Relaxed structures from a DFT study of Ca on Rh's site at the coherent twin boundary on (111) in Rh (Fm-3m)

They can include metastable forms and reference structures, such as a clean host or a free molecule. Learned potentials proposed many of the starting structures, and made any amorphous part.

A guest at one site (CaRh191), relaxed in r2SCAN:
192
Lattice="8.0634 -4.6554 0 0 9.3109 0 0 0 35.1183" pbc="T T T"
Rh 5.376 -3.104 2.179
Rh 1.343 -0.775 2.174
Rh 4.032 -0.775 2.174
Rh 6.719 -0.776 2.183
Rh 0.001 1.551 2.174
Rh 2.688 1.552 2.182
Rh 5.375 1.551 2.174
Rh 1.345 3.879 2.174
Rh 4.031 3.879 2.174
Rh 6.72 3.88 2.183
Rh 0 6.207 2.179
Rh 2.688 6.207 2.183
Rh 8.044 -1.54 4.347
Rh 5.395 3.115 4.347
Rh 2.688 7.736 4.347
Rh 6.724 -3.874 4.378
Rh 5.368 -1.55 4.378
Rh 1.343 0.776 4.373
Rh 4.032 0.776 4.373
Rh 6.715 0.781 4.378
Rh 2.688 3.104 4.373
Rh 1.342 5.424 4.378
Rh 4.034 5.424 4.378
Rh 0.007 7.761 4.378
Rh 2.688 -0.036 6.524
Rh 1.313 2.346 6.524
Rh 4.063 2.346 6.524
Rh 6.716 -2.324 6.563
Rh 0.016 0.009 6.58
Rh 5.359 0.009 6.58
Rh 8.058 0.002 6.563
Rh 6.723 2.331 6.563
Rh 2.688 4.636 6.58
Rh 5.381 4.657 6.563
Rh 1.345 6.978 6.563
Rh 4.031 6.978 6.563
Rh 5.376 -3.104 8.777
Rh 8.006 -3.101 8.777
Rh 4.059 -0.827 8.777
Rh 6.717 -0.774 8.777
Ca 2.688 1.552 8.777
Rh 5.433 1.554 8.777
Rh 1.313 3.928 8.777
Rh 4.063 3.928 8.777
Rh 6.722 3.881 8.777
Rh 0 6.207 8.777
Rh 2.688 6.204 8.777
Rh 1.317 8.484 8.777
Rh 6.716 -2.324 10.991
Rh 0.016 0.009 10.975
Rh 2.688 -0.036 11.031
Rh 5.359 0.009 10.975
Rh 8.058 0.002 10.991
Rh 1.313 2.346 11.031
Rh 4.063 2.346 11.031
Rh 6.723 2.331 10.991
Rh 2.688 4.636 10.975
Rh 5.381 4.657 10.991
Rh 1.345 6.978 10.991
Rh 4.031 6.978 10.991
Rh 6.724 -3.874 13.177
Rh 5.368 -1.55 13.177
Rh 8.044 -1.54 13.207
Rh 1.343 0.776 13.181
Rh 4.032 0.776 13.181
Rh 6.715 0.781 13.177
Rh 2.688 3.104 13.181
Rh 5.395 3.115 13.207
Rh 1.342 5.424 13.177
Rh 4.034 5.424 13.177
Rh 2.688 7.736 13.207
Rh 0.007 7.761 13.177
Rh 5.376 -3.104 15.375
Rh 1.343 -0.775 15.381
Rh 4.032 -0.775 15.381
Rh 6.719 -0.776 15.372
Rh 0.001 1.551 15.381
Rh 2.688 1.552 15.372
Rh 5.375 1.551 15.381
Rh 1.345 3.879 15.381
Rh 4.031 3.879 15.381
Rh 6.72 3.88 15.372
Rh 0 6.207 15.375
Rh 2.688 6.207 15.372
Rh 6.718 -2.327 17.57
Rh -0.001 0 17.567
Rh 2.688 0 17.569
Rh 5.376 0 17.567
Rh 8.062 0.001 17.57
Rh 1.344 2.328 17.569
Rh 4.031 2.328 17.569
Rh 6.721 2.329 17.57
Rh 2.688 4.656 17.567
Rh 5.377 4.656 17.57
Rh 1.344 6.982 17.57
Rh 4.031 6.982 17.57
Rh 6.72 -3.879 19.761
Rh 2.688 -1.552 19.762
Rh 5.375 -1.552 19.761
Rh 1.345 0.777 19.764
Rh 4.03 0.777 19.764
Rh 6.719 0.776 19.761
Rh 0 3.104 19.762
Rh 2.688 3.102 19.764
Rh 5.376 3.104 19.762
Rh 1.344 5.431 19.761
Rh 4.032 5.431 19.761
Rh 0 7.759 19.761
Rh 5.376 -3.104 21.956
Rh 1.344 -0.776 21.956
Rh 4.032 -0.776 21.956
Rh 6.719 -0.776 21.954
Rh 0 1.552 21.956
Rh 2.688 1.552 21.956
Rh 5.376 1.552 21.956
Rh 1.344 3.88 21.956
Rh 4.032 3.88 21.956
Rh 6.72 3.88 21.954
Rh 0 6.207 21.956
Rh 2.688 6.207 21.954
Rh 4.032 -2.328 24.139
Rh 6.72 -2.328 24.139
Rh 0 0 24.14
Rh 2.688 0.001 24.139
Rh 5.376 0 24.14
Rh 1.344 2.327 24.139
Rh 4.031 2.327 24.139
Rh 6.72 2.328 24.139
Rh 0 4.655 24.139
Rh 2.688 4.656 24.14
Rh 5.376 4.655 24.139
Rh 1.344 6.983 24.139
Rh 6.719 -3.879 26.336
Rh 2.688 -1.552 26.336
Rh 5.375 -1.552 26.336
Rh 1.344 0.776 26.336
Rh 4.032 0.776 26.336
Rh 6.72 0.776 26.336
Rh 0 3.104 26.336
Rh 2.688 3.103 26.336
Rh 5.376 3.104 26.336
Rh 1.343 5.431 26.336
Rh 4.032 5.431 26.336
Rh 0 7.759 26.336
Rh 4.032 -2.328 28.533
Rh 6.72 -2.328 28.533
Rh 0 0 28.533
Rh 2.688 0.001 28.534
Rh 5.376 0 28.533
Rh 1.344 2.327 28.534
Rh 4.031 2.327 28.534
Rh 6.72 2.328 28.533
Rh 0 4.655 28.533
Rh 2.688 4.656 28.533
Rh 5.376 4.655 28.533
Rh 1.344 6.983 28.533
Rh 5.376 -3.104 30.717
Rh 1.344 -0.776 30.717
Rh 4.032 -0.776 30.717
Rh 6.719 -0.776 30.719
Rh 0 1.552 30.717
Rh 2.688 1.552 30.717
Rh 5.376 1.552 30.717
Rh 1.344 3.88 30.717
Rh 4.032 3.88 30.717
Rh 6.72 3.88 30.719
Rh 0 6.207 30.717
Rh 2.688 6.207 30.719
Rh 6.72 -3.879 32.912
Rh 2.688 -1.552 32.911
Rh 5.375 -1.552 32.912
Rh 1.345 0.777 32.909
Rh 4.03 0.777 32.909
Rh 6.719 0.776 32.912
Rh 0 3.104 32.911
Rh 2.688 3.102 32.909
Rh 5.376 3.104 32.911
Rh 1.344 5.431 32.912
Rh 4.032 5.431 32.912
Rh 0 7.759 32.912
Rh 6.718 -2.327 35.103
Rh -0.001 0 35.105
Rh 2.688 0 35.104
Rh 5.376 0 35.105
Rh 8.062 0.001 35.103
Rh 1.344 2.328 35.104
Rh 4.031 2.328 35.104
Rh 6.721 2.329 35.103
Rh 2.688 4.656 35.105
Rh 5.377 4.656 35.103
Rh 1.344 6.982 35.103
Rh 4.031 6.982 35.103

A guest at one site (CaRh191), relaxed in r2SCAN:
192
Lattice="8.0634 -4.6554 0 0 9.3109 0 0 0 35.1183" pbc="T T T"
Rh 5.359 -3.094 2.152
Rh 1.344 -0.776 2.175
Rh 4.027 -0.771 2.182
Rh 6.718 -0.782 2.182
Rh 0 1.552 2.175
Rh 2.705 1.562 2.152
Rh 5.382 1.553 2.182
Rh 1.346 3.873 2.182
Rh 4.036 3.884 2.182
Rh 6.719 3.879 2.175
Rh 0 6.188 2.152
Rh 2.682 6.209 2.182
Rh 6.689 -3.862 4.328
Rh 1.375 0.794 4.328
Rh 0 7.724 4.328
Rh 5.37 -1.55 4.377
Rh 2.672 -1.543 4.395
Rh 4.036 0.78 4.377
Rh 6.721 0.77 4.377
Rh 0 3.085 4.395
Rh 2.694 3.105 4.377
Rh 5.392 3.113 4.395
Rh 1.342 5.425 4.377
Rh 4.027 5.436 4.377
Rh 4.031 -2.327 6.578
Rh 6.694 -2.285 6.577
Ca 0 0 6.606
Rh 2.737 0.001 6.577
Rh 5.376 0 6.573
Rh 4.032 2.328 6.578
Rh 6.696 2.285 6.577
Rh 1.369 2.37 6.577
Rh 0 4.655 6.578
Rh 2.688 4.655 6.573
Rh 5.326 4.656 6.577
Rh 1.368 6.94 6.577
Rh 5.39 -3.112 8.774
Rh 1.389 -0.802 8.843
Rh 4.037 -0.774 8.789
Rh 6.715 -0.772 8.789
Rh 2.673 1.543 8.774
Rh 5.374 1.546 8.789
Rh 0 1.604 8.843
Rh 1.348 3.883 8.789
Rh 4.026 3.881 8.789
Rh 6.674 3.853 8.843
Rh 0 6.224 8.774
Rh 2.689 6.202 8.789
Rh 4.032 -2.328 10.989
Rh 6.711 -2.325 11.003
Rh 0 0 10.979
Rh 2.694 0.006 11.003
Rh 5.376 0 10.994
Rh 1.352 2.33 11.003
Rh 4.032 2.328 10.989
Rh 6.721 2.319 11.003
Rh 0 4.655 10.989
Rh 2.688 4.655 10.994
Rh 5.369 4.661 11.003
Rh 1.342 6.974 11.003
Rh 6.72 -3.88 13.179
Rh 2.689 -1.553 13.183
Rh 5.374 -1.551 13.179
Rh 1.343 0.775 13.179
Rh 4.033 0.777 13.179
Rh 6.72 0.774 13.179
Rh 0 3.105 13.183
Rh 2.689 3.104 13.179
Rh 5.374 3.103 13.183
Rh 1.344 5.43 13.179
Rh 4.03 5.432 13.179
Rh 0 7.76 13.179
Rh 5.375 -3.103 15.373
Rh 1.344 -0.776 15.373
Rh 4.031 -0.775 15.374
Rh 6.719 -0.777 15.374
Rh 0 1.552 15.373
Rh 2.688 1.552 15.373
Rh 5.376 1.552 15.374
Rh 1.344 3.879 15.374
Rh 4.032 3.88 15.374
Rh 6.72 3.88 15.373
Rh 0 6.207 15.373
Rh 2.687 6.207 15.374
Rh 4.032 -2.328 17.565
Rh 6.72 -2.328 17.567
Rh 0 0 17.565
Rh 2.687 0 17.567
Rh 5.376 0 17.565
Rh 1.344 2.327 17.567
Rh 4.032 2.328 17.565
Rh 6.72 2.328 17.567
Rh 0 4.655 17.565
Rh 2.688 4.655 17.565
Rh 5.376 4.656 17.567
Rh 1.344 6.983 17.567
Rh 6.72 -3.88 19.758
Rh 2.688 -1.552 19.759
Rh 5.376 -1.552 19.758
Rh 1.344 0.776 19.758
Rh 4.032 0.776 19.758
Rh 6.719 0.776 19.758
Rh 0 3.103 19.759
Rh 2.688 3.104 19.758
Rh 5.376 3.104 19.759
Rh 1.344 5.431 19.758
Rh 4.032 5.431 19.758
Rh 0 7.759 19.758
Rh 5.376 -3.104 21.952
Rh 1.344 -0.776 21.952
Rh 4.032 -0.776 21.952
Rh 6.72 -0.776 21.952
Rh 0 1.552 21.952
Rh 2.688 1.552 21.952
Rh 5.376 1.552 21.952
Rh 1.344 3.88 21.952
Rh 4.032 3.879 21.952
Rh 6.72 3.88 21.952
Rh 0 6.207 21.952
Rh 2.688 6.207 21.952
Rh 4.032 -2.328 24.136
Rh 6.72 -2.328 24.136
Rh 0 0 24.136
Rh 2.688 0 24.136
Rh 5.376 0 24.136
Rh 1.344 2.328 24.136
Rh 4.032 2.328 24.136
Rh 6.719 2.328 24.136
Rh 0 4.655 24.136
Rh 2.688 4.655 24.136
Rh 5.376 4.655 24.136
Rh 1.344 6.983 24.136
Rh 6.72 -3.88 26.333
Rh 2.688 -1.552 26.333
Rh 5.376 -1.552 26.333
Rh 1.343 0.776 26.333
Rh 4.032 0.776 26.333
Rh 6.72 0.776 26.333
Rh 0 3.104 26.333
Rh 2.688 3.104 26.333
Rh 5.375 3.103 26.333
Rh 1.344 5.431 26.333
Rh 4.032 5.431 26.333
Rh 0 7.76 26.333
Rh 4.031 -2.327 28.531
Rh 6.719 -2.327 28.53
Rh 0 0 28.53
Rh 2.688 0 28.53
Rh 5.376 0 28.53
Rh 1.344 2.328 28.53
Rh 4.032 2.328 28.531
Rh 6.719 2.327 28.53
Rh 0 4.655 28.531
Rh 2.688 4.655 28.53
Rh 5.375 4.655 28.53
Rh 1.344 6.983 28.53
Rh 5.376 -3.104 30.715
Rh 1.343 -0.775 30.712
Rh 4.031 -0.776 30.716
Rh 6.72 -0.776 30.716
Rh 0 1.551 30.712
Rh 2.688 1.552 30.715
Rh 5.376 1.552 30.716
Rh 1.344 3.879 30.716
Rh 4.032 3.88 30.716
Rh 6.721 3.88 30.712
Rh 0 6.207 30.715
Rh 2.687 6.207 30.716
Rh 6.72 -3.88 32.908
Rh 2.688 -1.552 32.91
Rh 5.374 -1.551 32.908
Rh 1.344 0.776 32.908
Rh 4.033 0.777 32.908
Rh 6.72 0.774 32.908
Rh 0 3.104 32.91
Rh 2.689 3.104 32.908
Rh 5.375 3.103 32.91
Rh 1.344 5.43 32.908
Rh 4.03 5.432 32.908
Rh 0 7.759 32.908
Rh 4.032 -2.328 35.106
Rh 6.72 -2.327 35.097
Rh 0 0 35.103
Rh 2.688 -0.001 35.097
Rh 5.376 0 35.103
Rh 1.343 2.328 35.097
Rh 4.031 2.328 35.106
Rh 6.719 2.328 35.097
Rh 0 4.656 35.106
Rh 2.688 4.655 35.103
Rh 5.376 4.654 35.097
Rh 1.345 6.984 35.097

A guest at one site (CaRh191), relaxed in r2SCAN:
192
Lattice="8.0634 -4.6554 0 0 9.3109 0 0 0 35.1183" pbc="T T T"
Rh 8.03 -3.084 2.125
Rh 2.721 1.571 2.125
Rh 1.344 8.496 2.125
Rh 5.371 -3.1 2.182
Rh 4.016 -0.767 2.198
Rh 6.714 -0.774 2.182
Rh 5.38 1.556 2.182
Rh 1.344 3.861 2.198
Rh 4.037 3.881 2.182
Rh 6.736 3.889 2.198
Rh 0.001 6.201 2.182
Rh 2.687 6.201 2.182
Rh 5.375 -1.552 4.391
Rh 8.038 -1.508 4.39
Ca 1.344 0.776 4.379
Rh 4.082 0.776 4.39
Rh 6.72 0.776 4.39
Rh 2.713 3.147 4.39
Rh 5.376 3.104 4.391
Rh 8.038 3.06 4.39
Rh 1.344 5.431 4.391
Rh 4.032 5.431 4.39
Rh 6.669 5.432 4.39
Rh 2.713 7.715 4.39
Rh 4.037 -2.329 6.588
Rh 6.735 -2.336 6.572
Rh 2.714 -0.015 6.642
Rh 5.379 -0.004 6.588
Rh 4.017 2.319 6.572
Rh 6.714 2.327 6.588
Rh 1.344 2.358 6.642
Rh 8.037 4.64 6.642
Rh 0.002 4.661 6.588
Rh 2.686 4.661 6.588
Rh 5.372 4.651 6.588
Rh 1.344 7.001 6.572
Rh 8.06 -3.102 8.799
Rh 4.047 -0.784 8.822
Rh 6.726 -0.776 8.787
Rh 5.373 1.546 8.787
Rh 2.691 1.554 8.799
Rh 8.06 1.557 8.787
Rh 1.344 3.897 8.822
Rh 4.026 3.88 8.787
Rh 6.705 3.871 8.822
Rh 2.691 6.212 8.787
Rh 5.378 6.202 8.787
Rh 1.344 8.531 8.799
Rh 4.034 -2.329 10.994
Rh 6.719 -2.327 10.992
Rh 0 0 10.994
Rh 2.688 0 10.994
Rh 5.378 -0.002 10.994
Rh 1.344 2.328 10.994
Rh 4.032 2.328 10.992
Rh 6.717 2.326 10.994
Rh 0 4.659 10.994
Rh 2.688 4.659 10.994
Rh 5.373 4.654 10.994
Rh 1.344 6.982 10.992
Rh 6.719 -3.879 13.178
Rh 2.688 -1.552 13.178
Rh 5.375 -1.552 13.178
Rh 1.344 0.776 13.176
Rh 4.032 0.776 13.178
Rh 6.72 0.776 13.177
Rh -0.001 3.104 13.178
Rh 2.688 3.104 13.178
Rh 5.376 3.104 13.178
Rh 1.344 5.431 13.178
Rh 4.032 5.431 13.177
Rh 0 7.758 13.178
Rh 5.376 -3.103 15.372
Rh 1.344 -0.776 15.371
Rh 4.032 -0.776 15.371
Rh 6.72 -0.777 15.372
Rh 0 1.552 15.371
Rh 2.688 1.552 15.371
Rh 5.375 1.552 15.372
Rh 1.344 3.88 15.371
Rh 4.032 3.879 15.372
Rh 6.719 3.879 15.371
Rh 0.001 6.208 15.372
Rh 2.687 6.208 15.372
Rh 4.032 -2.328 17.563
Rh 6.72 -2.328 17.564
Rh 0 0 17.563
Rh 2.688 0 17.563
Rh 5.376 0 17.563
Rh 1.344 2.328 17.563
Rh 4.032 2.328 17.564
Rh 6.719 2.328 17.563
Rh 0 4.656 17.563
Rh 2.688 4.656 17.563
Rh 5.376 4.655 17.563
Rh 1.344 6.983 17.564
Rh 6.72 -3.879 19.756
Rh 2.688 -1.552 19.756
Rh 5.376 -1.552 19.756
Rh 1.344 0.776 19.756
Rh 4.032 0.776 19.756
Rh 6.72 0.776 19.756
Rh 0 3.103 19.756
Rh 2.688 3.103 19.756
Rh 5.376 3.104 19.756
Rh 1.344 5.431 19.756
Rh 4.032 5.431 19.756
Rh 0 7.759 19.756
Rh 5.376 -3.104 21.949
Rh 1.344 -0.776 21.949
Rh 4.032 -0.776 21.949
Rh 6.72 -0.776 21.949
Rh 0 1.552 21.949
Rh 2.688 1.552 21.949
Rh 5.376 1.552 21.949
Rh 1.344 3.88 21.949
Rh 4.032 3.879 21.949
Rh 6.719 3.879 21.949
Rh 0 6.207 21.949
Rh 2.688 6.207 21.949
Rh 4.032 -2.328 24.134
Rh 6.719 -2.327 24.133
Rh 0 0 24.133
Rh 2.687 0 24.133
Rh 5.376 0 24.134
Rh 1.344 2.327 24.133
Rh 4.032 2.328 24.133
Rh 6.719 2.328 24.134
Rh 0 4.656 24.134
Rh 2.688 4.656 24.134
Rh 5.375 4.655 24.134
Rh 1.344 6.983 24.133
Rh 6.719 -3.879 26.329
Rh 2.688 -1.552 26.329
Rh 5.375 -1.552 26.332
Rh 1.344 0.776 26.329
Rh 4.032 0.776 26.329
Rh 6.72 0.776 26.33
Rh 0 3.104 26.329
Rh 2.688 3.104 26.329
Rh 5.376 3.104 26.332
Rh 1.344 5.431 26.332
Rh 4.032 5.431 26.33
Rh 0 7.759 26.329
Rh 4.032 -2.327 28.528
Rh 6.719 -2.328 28.527
Rh 0.001 0.001 28.525
Rh 2.687 0.001 28.525
Rh 5.375 0 28.528
Rh 1.344 2.326 28.525
Rh 4.032 2.328 28.527
Rh 6.72 2.328 28.528
Rh 0 4.655 28.528
Rh 2.688 4.655 28.528
Rh 5.376 4.655 28.528
Rh 1.344 6.983 28.527
Rh 5.374 -3.103 30.711
Rh 1.344 -0.776 30.711
Rh 4.032 -0.776 30.713
Rh 6.718 -0.775 30.711
Rh 0 1.552 30.711
Rh 2.688 1.552 30.711
Rh 5.377 1.553 30.711
Rh 1.344 3.88 30.713
Rh 4.033 3.88 30.711
Rh 6.72 3.88 30.713
Rh 0 6.206 30.711
Rh 2.688 6.206 30.711
Rh 2.689 -1.551 32.9
Rh 5.375 -1.552 32.91
Rh 1.344 0.776 32.907
Rh 4.032 0.775 32.9
Rh 6.72 0.776 32.908
Rh 0.001 3.104 32.9
Rh 2.687 3.104 32.9
Rh 5.376 3.104 32.91
Rh 8.063 3.104 32.9
Rh 1.344 5.431 32.91
Rh 4.032 5.431 32.908
Rh 6.719 5.43 32.9
Rh 6.701 -2.317 35.073
Rh 2.689 -0.001 35.095
Rh 5.371 0.005 35.105
Rh 8.061 -0.006 35.105
Rh 1.344 2.329 35.095
Rh 4.05 2.338 35.073
Rh 6.726 2.329 35.105
Rh 2.69 4.649 35.105
Rh 5.38 4.66 35.105
Rh 8.063 4.655 35.095
Rh 1.344 6.962 35.073
Rh 4.025 6.984 35.105

A guest at one site (CaRh191), relaxed in r2SCAN:
192
Lattice="8.0634 -4.6554 0 0 9.3109 0 0 0 35.1183" pbc="T T T"
Rh 0.016 0.009 0.003
Rh 5.36 0.009 0.003
Rh 2.688 4.637 0.003
Rh 5.376 -3.104 2.193
Rh 8.012 -3.104 2.193
Rh 4.058 -0.82 2.193
Rh 6.72 -0.776 2.194
Ca 2.688 1.552 2.192
Rh 5.427 1.551 2.193
Rh 1.318 3.925 2.193
Rh 4.057 3.925 2.193
Rh 6.719 3.879 2.194
Rh 0 6.207 2.193
Rh 2.688 6.208 2.194
Rh 1.318 8.49 2.193
Rh 5.381 -1.553 4.402
Rh 2.688 -1.533 4.384
Rh 6.723 0.772 4.402
Rh 0.016 3.094 4.384
Rh 5.36 3.094 4.384
Rh 8.058 3.102 4.402
Rh 1.345 5.437 4.402
Rh 4.031 5.437 4.402
Rh 6.716 5.428 4.402
Rh 1.311 0.757 4.455
Rh 4.064 0.757 4.455
Rh 2.688 3.141 4.455
Rh 4.034 -2.321 6.587
Rh 6.724 -2.333 6.587
Rh 2.688 -0.001 6.597
Rh 5.395 -0.011 6.619
Rh 1.343 2.328 6.597
Rh 4.032 2.328 6.597
Rh 6.715 2.323 6.587
Rh 8.044 4.644 6.619
Rh 0.007 4.654 6.587
Rh 2.688 4.678 6.619
Rh 5.369 4.654 6.587
Rh 1.342 6.99 6.587
Rh 5.376 -3.104 8.791
Rh 1.344 -0.777 8.797
Rh 4.032 -0.777 8.797
Rh 6.719 -0.776 8.787
Rh -0.001 1.552 8.797
Rh 2.688 1.552 8.79
Rh 5.376 1.552 8.797
Rh 1.343 3.88 8.797
Rh 4.032 3.88 8.797
Rh 6.72 3.88 8.787
Rh 0 6.207 8.791
Rh 2.688 6.206 8.787
Rh 6.719 -2.326 10.989
Rh 0 0 10.992
Rh 2.688 0 10.99
Rh 5.376 0 10.992
Rh 8.062 0 10.989
Rh 1.344 2.327 10.99
Rh 4.031 2.327 10.99
Rh 6.72 2.329 10.989
Rh 2.688 4.655 10.992
Rh 5.377 4.655 10.989
Rh 1.345 6.982 10.989
Rh 4.031 6.982 10.989
Rh 6.719 -3.88 13.175
Rh 2.688 -1.552 13.173
Rh 5.376 -1.552 13.175
Rh 1.344 0.776 13.175
Rh 4.032 0.776 13.175
Rh 6.72 0.776 13.175
Rh 0 3.104 13.173
Rh 2.688 3.104 13.175
Rh 5.376 3.104 13.173
Rh 1.344 5.432 13.175
Rh 4.032 5.432 13.175
Rh 0 7.759 13.175
Rh 5.376 -3.104 15.369
Rh 1.344 -0.776 15.368
Rh 4.032 -0.776 15.368
Rh 6.719 -0.776 15.367
Rh 0 1.552 15.368
Rh 2.688 1.552 15.367
Rh 5.376 1.552 15.368
Rh 1.344 3.879 15.368
Rh 4.032 3.879 15.368
Rh 6.72 3.88 15.367
Rh 0 6.207 15.369
Rh 2.688 6.207 15.367
Rh 4.031 -2.328 17.56
Rh 6.72 -2.327 17.56
Rh 0 0 17.56
Rh 2.688 0 17.56
Rh 5.376 0 17.56
Rh 1.344 2.328 17.56
Rh 4.032 2.328 17.56
Rh 6.719 2.328 17.56
Rh 0 4.655 17.56
Rh 2.688 4.656 17.56
Rh 5.376 4.655 17.56
Rh 1.344 6.983 17.56
Rh 6.72 -3.88 19.752
Rh 2.688 -1.552 19.753
Rh 5.376 -1.552 19.752
Rh 1.344 0.776 19.752
Rh 4.032 0.776 19.752
Rh 6.72 0.776 19.752
Rh 0 3.104 19.753
Rh 2.688 3.104 19.752
Rh 5.376 3.104 19.753
Rh 1.344 5.432 19.752
Rh 4.031 5.432 19.752
Rh 0 7.759 19.752
Rh 5.376 -3.104 21.946
Rh 1.344 -0.776 21.946
Rh 4.032 -0.776 21.946
Rh 6.719 -0.776 21.946
Rh 0 1.552 21.946
Rh 2.688 1.552 21.945
Rh 5.376 1.552 21.946
Rh 1.344 3.879 21.946
Rh 4.032 3.879 21.946
Rh 6.72 3.88 21.946
Rh 0 6.207 21.946
Rh 2.688 6.207 21.946
Rh 4.032 -2.328 24.13
Rh 6.719 -2.328 24.13
Rh 0 0 24.13
Rh 2.688 0 24.129
Rh 5.376 0 24.13
Rh 1.344 2.328 24.129
Rh 4.032 2.328 24.129
Rh 6.72 2.328 24.13
Rh 0 4.655 24.13
Rh 2.688 4.656 24.13
Rh 5.376 4.655 24.13
Rh 1.344 6.983 24.13
Rh 6.72 -3.879 26.328
Rh 2.688 -1.552 26.328
Rh 5.375 -1.552 26.328
Rh 1.345 0.776 26.324
Rh 4.031 0.776 26.324
Rh 6.72 0.776 26.328
Rh 0 3.104 26.328
Rh 2.688 3.103 26.324
Rh 5.375 3.104 26.328
Rh 1.343 5.431 26.328
Rh 4.032 5.431 26.328
Rh 0 7.759 26.328
Rh 6.718 -2.327 28.524
Rh 2.688 0 28.523
Rh 5.377 -0.001 28.526
Rh 8.062 0.001 28.524
Rh 1.344 2.328 28.523
Rh 4.031 2.328 28.523
Rh 6.721 2.329 28.524
Rh 2.688 4.657 28.526
Rh 5.377 4.656 28.524
Rh 8.062 4.655 28.526
Rh 1.344 6.981 28.524
Rh 4.032 6.981 28.524
Rh 5.376 -3.104 30.711
Rh 1.343 -0.776 30.704
Rh 4.033 -0.776 30.704
Rh 6.72 -0.776 30.715
Rh 0 1.551 30.704
Rh 2.688 1.552 30.71
Rh 5.376 1.551 30.704
Rh 1.345 3.88 30.704
Rh 4.031 3.88 30.704
Rh 6.719 3.879 30.715
Rh 0 6.207 30.711
Rh 2.688 6.207 30.715
Rh 6.724 -3.875 32.91
Rh 5.369 -1.551 32.91
Rh 8.046 -1.542 32.879
Rh 1.343 0.775 32.901
Rh 4.033 0.775 32.901
Rh 6.715 0.781 32.91
Rh 2.688 3.105 32.901
Rh 5.393 3.114 32.879
Rh 1.342 5.425 32.91
Rh 4.034 5.425 32.91
Rh 2.688 7.739 32.879
Rh 0.006 7.76 32.91
Rh 6.715 -2.324 35.104
Rh 2.688 -0.037 35.05
Rh 8.058 0.002 35.104
Rh 1.311 2.346 35.05
Rh 4.064 2.346 35.05
Rh 6.724 2.332 35.104
Rh 5.381 4.657 35.104
Rh 1.345 6.978 35.104
Rh 4.031 6.978 35.104
